Relaxed structures: P63/mmc Ti(10-10) on P4/mmm BaNb7O9(001)

4 cells of Ti(10-10) on 3 of BaNb7O9(001), with [1-210] along [110]; the film is strained by +1.1% and −4.1% in the plane and +1.5% along its normal. The learned potential PET-MAD placed the film on the substrate, for up to three pairs of terminations. DFT then relaxed up to 6 Å on each side of the interface, with the rest of the substrate held and the rest of the film rigid, and the same atoms of each slab alone.

The interface (Ba3Nb21O27Ti40), relaxed in r2SCAN+rVV10:
91
Lattice="4.1912 4.1912 0 -8.3824 4.1912 0 0 0 38.4" pbc="T T F"
O -2.102 2.096 7.613
O 2.09 2.096 7.613
O -2.102 6.287 7.613
Ba 0.002 0.002 7.718
Ba -4.19 4.193 7.718
Ba 0.002 4.193 7.718
O -4.192 2.099 9.548
O 0 2.099 9.548
O -6.289 4.191 9.548
O -2.097 4.191 9.548
O 2.094 4.191 9.548
O -4.192 6.29 9.548
Nb -2.095 2.097 9.66
Nb 2.096 2.097 9.66
Nb -2.095 6.288 9.66
Nb 0 2.093 11.655
Nb -6.285 4.189 11.655
O -4.191 4.19 11.74
Nb -2.094 4.189 11.655
O 0 4.19 11.74
Nb 2.098 4.189 11.655
Nb -4.192 6.285 11.655
Nb -0.001 6.285 11.655
O -4.191 8.381 11.74
Nb -2.098 2.092 13.824
O -0.001 2.096 13.788
O -6.284 4.189 13.787
O -2.106 4.188 13.796
O 2.098 4.187 13.784
Nb -6.289 6.283 13.822
O -4.193 6.289 13.786
Nb -2.096 6.285 13.827
O -0.002 6.278 13.798
O 0.004 0.003 15.894
Nb 0.014 2.091 15.903
Nb -6.289 4.206 15.897
O -4.201 4.186 15.881
Nb -2.111 4.183 15.905
O -0.004 4.18 15.881
Nb 2.099 4.195 15.893
Nb -4.188 6.291 15.895
Nb -0.011 6.27 15.914
Nb -2.153 2.115 17.951
O -0.008 2.193 17.978
O -6.19 4.183 17.976
O -2.2 4.167 18.038
O 2.116 4.205 17.974
Nb -2.075 6.229 17.954
O -0.023 6.183 18.041
O -4.177 6.305 17.976
Nb 2.109 2.109 18.071
Ti -0.153 2.543 19.917
Ti -5.838 4.04 19.914
Ti 1.986 4.474 19.938
Ti -3.91 6.176 19.943
Ti -2.308 4.072 20.133
Ti -0.122 6.074 20.137
Ti 2.153 2.161 21.09
Ti 0.151 0.156 21.202
Ti -1.525 1.772 22.409
Ti 0.558 3.873 22.392
Ti -4.523 4.756 22.395
Ti -2.43 6.872 22.414
Ti -4.05 2.245 23.264
Ti -1.958 4.345 23.264
Ti 3.25 3.262 23.389
Ti 1.165 1.18 23.466
Ti -0.404 2.753 25.035
Ti -5.643 3.8 25.035
Ti 1.692 4.848 25.035
Ti -3.547 5.896 25.035
Ti 0.12 0.133 25.896
Ti 2.216 2.229 25.896
Ti -3.023 3.277 25.896
Ti -0.927 5.372 25.896
Ti -1.46 1.703 27.591
Ti 0.635 3.798 27.591
Ti -4.604 4.846 27.591
Ti -2.508 6.942 27.591
Ti 1.163 1.183 28.414
Ti -4.076 2.23 28.414
Ti 3.258 3.278 28.414
Ti -1.981 4.326 28.414
Ti -0.423 2.734 30.042
Ti -5.662 3.782 30.042
Ti 1.673 4.83 30.042
Ti -3.566 5.877 30.042
Ti 0.102 0.122 30.861
Ti 2.198 2.218 30.861
Ti -3.041 3.266 30.861
Ti -0.945 5.361 30.861

The strained slab of P63/mmc Ti(10-10) alone (Ti40), relaxed in r2SCAN+rVV10:
40
Lattice="4.1912 4.1912 0 -8.3824 4.1912 0 0 0 24" pbc="T T F"
Ti -0.334 2.837 6.494
Ti -5.576 3.88 6.495
Ti 1.766 4.936 6.491
Ti -3.47 5.988 6.492
Ti 0.212 0.238 7.337
Ti 2.309 2.333 7.341
Ti -2.931 3.382 7.339
Ti -0.833 5.476 7.337
Ti -1.424 1.742 8.995
Ti 0.672 3.838 8.995
Ti -4.567 4.886 8.994
Ti -2.472 6.981 8.994
Ti 1.207 1.228 9.867
Ti -4.033 2.276 9.867
Ti 3.302 3.323 9.868
Ti -1.937 4.371 9.867
Ti -0.377 2.787 11.564
Ti -5.616 3.835 11.564
Ti 1.719 4.883 11.564
Ti -3.52 5.93 11.564
Ti 0.147 0.167 12.425
Ti 2.243 2.263 12.425
Ti -2.996 3.311 12.425
Ti -0.9 5.406 12.425
Ti -1.433 1.737 14.12
Ti 0.662 3.833 14.12
Ti -4.577 4.88 14.12
Ti -2.481 6.976 14.12
Ti 1.19 1.217 14.943
Ti -4.049 2.265 14.943
Ti 3.285 3.312 14.943
Ti -1.954 4.36 14.943
Ti -0.396 2.768 16.572
Ti -5.635 3.816 16.572
Ti 1.7 4.864 16.572
Ti -3.539 5.912 16.572
Ti 0.13 0.156 17.391
Ti 2.225 2.252 17.391
Ti -3.014 3.3 17.391
Ti -0.918 5.395 17.391

The interface (Ba3Nb21O27Ti40), relaxed in r2SCAN+rVV10:
91
Lattice="4.1912 4.1912 0 -8.3824 4.1912 0 0 0 38.4" pbc="T T F"
O -0.006 2.095 7.346
O -6.298 4.196 7.344
O -2.107 4.196 7.344
O 2.085 4.196 7.344
O -4.197 6.286 7.346
O -0.006 6.286 7.346
Nb -2.097 2.106 7.475
Nb 2.094 2.106 7.475
Nb -2.097 6.297 7.475
Nb -4.197 2.099 9.375
Nb -0.006 2.099 9.375
Nb -6.289 4.183 9.376
Nb -2.098 4.183 9.376
Nb 2.093 4.183 9.376
Nb -4.197 6.29 9.375
O -0.004 0.003 9.541
O -4.195 4.194 9.541
O -0.004 4.194 9.541
Nb -2.098 2.099 11.598
O -0.004 2.096 11.565
Nb 2.093 2.099 11.598
O -6.297 4.196 11.564
O -2.106 4.196 11.564
O 2.086 4.196 11.564
O -4.196 6.287 11.565
Nb -2.098 6.29 11.598
O -0.005 6.287 11.565
O -0.005 0.002 13.627
O -4.198 4.195 13.628
O -0.004 4.192 13.628
Nb -4.197 2.098 13.676
Nb -0.006 2.096 13.681
Nb -6.292 4.191 13.681
Nb -2.1 4.192 13.676
Nb 2.092 4.193 13.681
Nb -4.196 6.29 13.682
Nb 2.091 2.098 15.648
Nb -2.122 2.119 15.663
Nb -2.079 6.268 15.663
O -4.196 2.098 15.76
O -0.011 2.086 15.778
O -6.303 4.187 15.778
O -2.101 4.193 15.76
O 2.102 4.199 15.778
O -4.19 6.3 15.778
Ba 0.075 4.112 17.57
Ba 4.188 4.191 17.62
Ba -4.277 4.275 17.574
O 2.09 2.099 17.871
O -2.268 2.267 17.879
O -1.932 6.121 17.885
Ti -2.629 2.627 19.678
Ti -1.562 5.756 19.683
Ti 2.083 2.104 19.753
Ti -0.019 0.028 20.587
Ti -0.362 2.634 21.172
Ti -5.78 3.851 21.164
Ti 1.563 4.552 21.168
Ti -3.851 5.787 21.168
Ti -4.202 2.112 22.31
Ti -2.108 4.21 22.303
Ti 1.131 1.157 22.864
Ti 3.05 3.075 22.868
Ti -1.625 1.633 23.509
Ti -2.587 6.783 23.513
Ti 0.421 3.774 23.649
Ti -4.632 4.639 23.645
Ti -0.001 0.023 25.301
Ti 2.094 2.119 25.301
Ti -3.145 3.166 25.301
Ti -1.049 5.262 25.301
Ti -0.525 2.643 26.162
Ti -5.764 3.69 26.162
Ti 1.571 4.738 26.162
Ti -3.668 5.786 26.162
Ti 1.038 1.069 27.857
Ti -4.201 2.117 27.857
Ti 3.133 3.164 27.857
Ti -2.106 4.212 27.857
Ti -1.578 1.596 28.68
Ti 0.517 3.692 28.68
Ti -4.722 4.74 28.68
Ti -2.626 6.835 28.68
Ti 2.075 2.1 30.308
Ti -3.164 3.148 30.308
Ti 4.171 4.196 30.308
Ti -1.068 5.243 30.308
Ti -0.543 2.631 31.127
Ti -5.782 3.679 31.127
Ti 1.553 4.727 31.127
Ti -3.686 5.775 31.127
